Relaxed structures: Fm-3m NaCl(100) on P42/mnm TiO2(100)

6 cells of NaCl(100) on 7 of TiO2(100), with [001] along [01-1]; the film is strained by +4.6% and −1.8% in the plane and −0.2% along its normal. The learned potential PET-MAD placed the film on the substrate, for up to three pairs of terminations. DFT then relaxed up to 6 Å on each side of the interface, with the rest of the substrate held and the rest of the film rigid, and the same atoms of each slab alone.

The interface (42 Cl, 42 Na, 112 O and 56 Ti atoms), relaxed in r2SCAN+rVV10:
252
Lattice="2.9574 4.5875 0 -14.787 9.175 0 0 0 50.4" pbc="T T F"
O -0.002 1.715 6.67
O -8.874 6.302 6.67
O -5.917 6.302 6.67
O -2.959 6.302 6.67
O -0.002 6.302 6.67
O -11.831 10.89 6.67
O -8.874 10.89 6.67
Ti -1.482 2.211 7.645
Ti -10.354 6.798 7.645
Ti -7.397 6.798 7.645
Ti -4.44 6.798 7.645
Ti -1.482 6.798 7.645
Ti -13.312 11.386 7.645
Ti -10.354 11.386 7.645
O -2.955 3.413 8.427
O 0.003 3.413 8.427
O -11.827 8 8.427
O -8.869 8 8.427
O -5.912 8 8.427
O -2.955 8 8.427
O -11.827 12.588 8.427
O -1.478 1.005 9.013
O -7.393 5.592 9.013
O -4.435 5.592 9.013
O -1.478 5.592 9.013
O -13.307 10.18 9.013
O -10.35 10.18 9.013
O -7.392 10.18 9.013
Ti -5.924 4.555 9.886
Ti -2.967 4.555 9.886
Ti -0.01 4.555 9.886
Ti -11.839 9.142 9.886
Ti -8.882 9.142 9.886
Ti -5.924 9.142 9.886
Ti -11.839 13.73 9.886
O -4.437 3.74 10.781
O -1.479 3.74 10.781
O 1.478 3.74 10.781
O -13.309 8.327 10.781
O -10.352 8.327 10.781
O -7.394 8.327 10.781
O -4.437 8.327 10.781
O 0 1.45 11.295
O -8.872 6.037 11.295
O -5.914 6.037 11.295
O -2.957 6.037 11.295
O 0 6.037 11.295
O -11.829 10.625 11.295
O -8.872 10.625 11.295
Ti -1.479 2.294 12.2
Ti 1.479 2.294 12.2
Ti -10.351 6.881 12.2
Ti -7.394 6.881 12.2
Ti -4.436 6.881 12.2
Ti -1.479 6.881 12.2
Ti -10.351 11.469 12.2
O -2.957 3.192 13.098
O 0 3.192 13.098
O -11.83 7.779 13.098
O -8.872 7.779 13.098
O -5.915 7.779 13.098
O -2.957 7.779 13.098
O -11.83 12.367 13.098
O -7.394 5.485 13.596
O -4.436 5.485 13.596
O -1.479 5.485 13.596
O 1.479 5.485 13.596
O -13.308 10.073 13.596
O -10.351 10.073 13.596
O -7.394 10.073 13.596
Ti 0 0 14.494
Ti -5.915 4.588 14.494
Ti -2.957 4.588 14.494
Ti 0 4.588 14.494
Ti -11.83 9.175 14.494
Ti -8.872 9.175 14.494
Ti -5.915 9.175 14.494
O -4.436 3.689 15.392
O -1.479 3.689 15.392
O 1.479 3.69 15.392
O -13.308 8.277 15.392
O -10.351 8.277 15.392
O -7.394 8.277 15.392
O -4.436 8.277 15.392
O 0 1.396 15.889
O -8.872 5.983 15.889
O -5.915 5.983 15.889
O -2.957 5.983 15.889
O 0 5.983 15.889
O -11.83 10.571 15.889
O -8.872 10.571 15.889
Ti -1.479 2.294 16.787
Ti 1.479 2.294 16.787
Ti -10.351 6.881 16.787
Ti -7.394 6.881 16.787
Ti -4.436 6.881 16.787
Ti -1.479 6.881 16.787
Ti -10.351 11.469 16.787
O -2.957 3.192 17.685
O 0 3.192 17.685
O -11.83 7.779 17.685
O -8.872 7.779 17.685
O -5.915 7.779 17.685
O -2.957 7.779 17.685
O -11.83 12.367 17.685
O -7.394 5.485 18.183
O -4.436 5.485 18.183
O -1.479 5.485 18.183
O 1.479 5.485 18.183
O -13.308 10.073 18.183
O -10.351 10.073 18.183
O -7.394 10.073 18.183
Ti 0 0 19.081
Ti -5.915 4.588 19.081
Ti -2.957 4.588 19.081
Ti 0 4.588 19.081
Ti -11.83 9.175 19.081
Ti -8.872 9.175 19.081
Ti -5.915 9.175 19.081
O -4.439 3.71 19.968
O -1.476 3.724 19.987
O 1.481 3.722 19.971
O -13.308 8.311 19.966
O -10.343 8.329 19.983
O -7.395 8.325 19.992
O -4.448 8.305 19.974
O -0.005 1.433 20.531
O -8.868 6.04 20.495
O -5.931 6.013 20.509
O -2.962 5.992 20.506
O 0.019 5.999 20.525
O -11.843 10.603 20.497
O -8.866 10.622 20.475
Ti -10.372 11.412 21.344
Ti -1.444 2.305 21.449
Ti 1.442 2.329 21.417
Ti -4.437 6.837 21.383
Ti -1.457 6.779 21.398
Ti -10.36 6.871 21.389
Ti -7.405 6.881 21.381
O -2.981 3.288 22.241
O -11.828 7.894 22.238
O -2.961 7.87 22.19
O -11.808 12.499 22.199
O 0.009 3.319 22.286
O -8.874 7.895 22.308
O -5.925 7.886 22.252
O -10.334 10.277 22.826
O -7.417 10.27 22.79
O -1.486 1.104 22.902
O -7.413 5.717 22.852
O -4.434 5.683 22.852
O -1.5 5.659 22.899
O -13.274 10.297 22.855
Ti -5.923 4.487 23.54
Ti -2.972 4.446 23.645
Ti -11.85 9.1 23.595
Ti -5.9 9.123 23.597
Ti -11.811 13.694 23.569
Ti -8.885 9.136 23.66
Ti 0.03 4.561 23.841
O -1.503 3.787 24.54
O -4.5 3.886 24.532
O -4.43 8.53 24.508
O 1.572 3.837 24.551
O -13.316 8.527 24.558
O -10.382 8.646 24.646
O -7.369 8.773 24.682
Cl 0.002 5.83 26.022
Na -11.778 12.662 26.733
Na -1.211 3.237 26.847
Na -2.195 7.251 26.914
Cl -13.744 10.693 26.892
Na -10.854 8.704 26.997
Cl -9.498 11.08 26.983
Na -7.128 9.545 27.094
Cl -3.511 4.853 27.181
Cl -8.565 7.228 27.173
Na -6.086 6.064 27.324
Cl -4.632 8.347 27.389
Cl -1.147 3.013 29.712
Na -13.52 10.589 29.683
Cl -12.069 12.9 29.706
Cl -2.002 6.845 29.847
Cl -11.112 9.019 29.797
Na -9.586 11.283 29.788
Na -3.572 4.602 29.869
Na 0.342 5.301 29.894
Na -8.614 7.453 29.877
Cl -7.172 9.77 29.908
Cl -6.073 6.013 29.991
Na -4.614 8.32 29.981
Na -1.173 2.957 32.634
Cl -3.638 4.486 32.634
Cl 0.306 5.25 32.634
Na -6.102 6.015 32.634
Na -2.159 6.779 32.634
Cl -8.567 7.544 32.634
Cl -4.623 8.309 32.634
Na -11.031 9.073 32.634
Na -7.088 9.838 32.634
Cl -13.496 10.602 32.634
Cl -9.553 11.367 32.634
Na -12.017 12.896 32.634
Cl -1.173 2.957 35.403
Na -3.638 4.486 35.403
Na 0.306 5.25 35.403
Cl -6.102 6.015 35.403
Cl -2.159 6.779 35.403
Na -8.567 7.544 35.403
Na -4.623 8.309 35.403
Cl -11.031 9.073 35.403
Cl -7.088 9.838 35.403
Na -13.496 10.602 35.403
Na -9.553 11.367 35.403
Cl -12.017 12.896 35.403
Na -1.173 2.957 38.172
Cl -3.638 4.486 38.172
Cl 0.306 5.25 38.172
Na -6.102 6.015 38.172
Na -2.159 6.779 38.172
Cl -8.567 7.544 38.172
Cl -4.623 8.309 38.172
Na -11.031 9.073 38.172
Na -7.088 9.838 38.172
Cl -13.496 10.602 38.172
Cl -9.553 11.367 38.172
Na -12.017 12.896 38.172
Cl -1.172 2.958 40.93
Cl -6.101 6.017 40.93
Cl -2.158 6.781 40.93
Cl -11.03 9.075 40.93
Cl -7.087 9.839 40.93
Cl -12.016 12.898 40.93
Na -3.625 4.489 40.96
Na 0.318 5.253 40.96
Na -8.554 7.547 40.96
Na -4.611 8.312 40.96
Na -13.483 10.605 40.96
Na -9.54 11.37 40.96
Na -1.168 2.954 43.657
Na -6.097 6.013 43.657
Na -2.154 6.777 43.657
Na -11.026 9.071 43.657
Na -7.083 9.836 43.657
Na -12.012 12.894 43.657
Cl -3.634 4.483 43.763
Cl 0.309 5.247 43.763
Cl -8.563 7.541 43.763
Cl -4.62 8.306 43.763
Cl -13.492 10.599 43.763
Cl -9.549 11.364 43.763

The strained slab of Fm-3m NaCl(100) alone (42 Cl and 42 Na atoms), relaxed in r2SCAN+rVV10:
84
Lattice="2.9574 4.5875 0 -14.787 9.175 0 0 0 30.24" pbc="T T F"
Cl -3.657 4.496 6.761
Cl 0.284 5.262 6.764
Cl -8.59 7.556 6.763
Cl -4.642 8.319 6.762
Cl -13.517 10.617 6.766
Cl -9.575 11.381 6.767
Na -1.19 2.963 6.867
Na -6.111 6.021 6.867
Na -2.174 6.787 6.871
Na -11.044 9.085 6.867
Na -7.106 9.847 6.867
Na -12.033 12.908 6.871
Cl -1.199 2.968 9.592
Na -3.655 4.496 9.556
Na 0.283 5.256 9.557
Cl -6.126 6.03 9.59
Cl -2.183 6.794 9.591
Na -8.584 7.552 9.557
Na -4.644 8.323 9.555
Cl -11.056 9.085 9.591
Cl -7.11 9.848 9.591
Na -13.515 10.607 9.558
Na -9.572 11.376 9.559
Cl -12.041 12.906 9.595
Na -1.196 2.972 12.35
Cl -3.661 4.501 12.35
Cl 0.283 5.266 12.35
Na -6.125 6.03 12.35
Na -2.182 6.795 12.35
Cl -8.59 7.559 12.35
Cl -4.646 8.324 12.35
Na -11.054 9.089 12.35
Na -7.111 9.853 12.35
Cl -13.519 10.618 12.35
Cl -9.575 11.382 12.35
Na -12.04 12.911 12.35
Cl -1.196 2.972 15.119
Na -3.661 4.501 15.119
Na 0.283 5.266 15.119
Cl -6.125 6.03 15.119
Cl -2.182 6.795 15.119
Na -8.59 7.559 15.119
Na -4.646 8.324 15.119
Cl -11.054 9.089 15.119
Cl -7.111 9.853 15.119
Na -13.519 10.618 15.119
Na -9.575 11.382 15.119
Cl -12.04 12.911 15.119
Na -1.196 2.972 17.888
Cl -3.661 4.501 17.888
Cl 0.283 5.266 17.888
Na -6.125 6.03 17.888
Na -2.182 6.795 17.888
Cl -8.59 7.559 17.888
Cl -4.646 8.324 17.888
Na -11.054 9.089 17.888
Na -7.111 9.853 17.888
Cl -13.519 10.618 17.888
Cl -9.575 11.382 17.888
Na -12.04 12.911 17.888
Cl -1.195 2.974 20.646
Cl -6.124 6.032 20.646
Cl -2.181 6.797 20.646
Cl -11.053 9.09 20.646
Cl -7.11 9.855 20.646
Cl -12.039 12.913 20.646
Na -3.648 4.504 20.676
Na 0.295 5.269 20.676
Na -8.577 7.563 20.676
Na -4.634 8.327 20.676
Na -13.506 10.621 20.676
Na -9.563 11.386 20.676
Na -1.191 2.97 23.373
Na -6.12 6.028 23.373
Na -2.177 6.793 23.373
Na -11.049 9.086 23.373
Na -7.106 9.851 23.373
Na -12.035 12.909 23.373
Cl -3.657 4.498 23.479
Cl 0.286 5.263 23.479
Cl -8.586 7.556 23.479
Cl -4.643 8.321 23.479
Cl -13.515 10.615 23.479
Cl -9.572 11.379 23.479
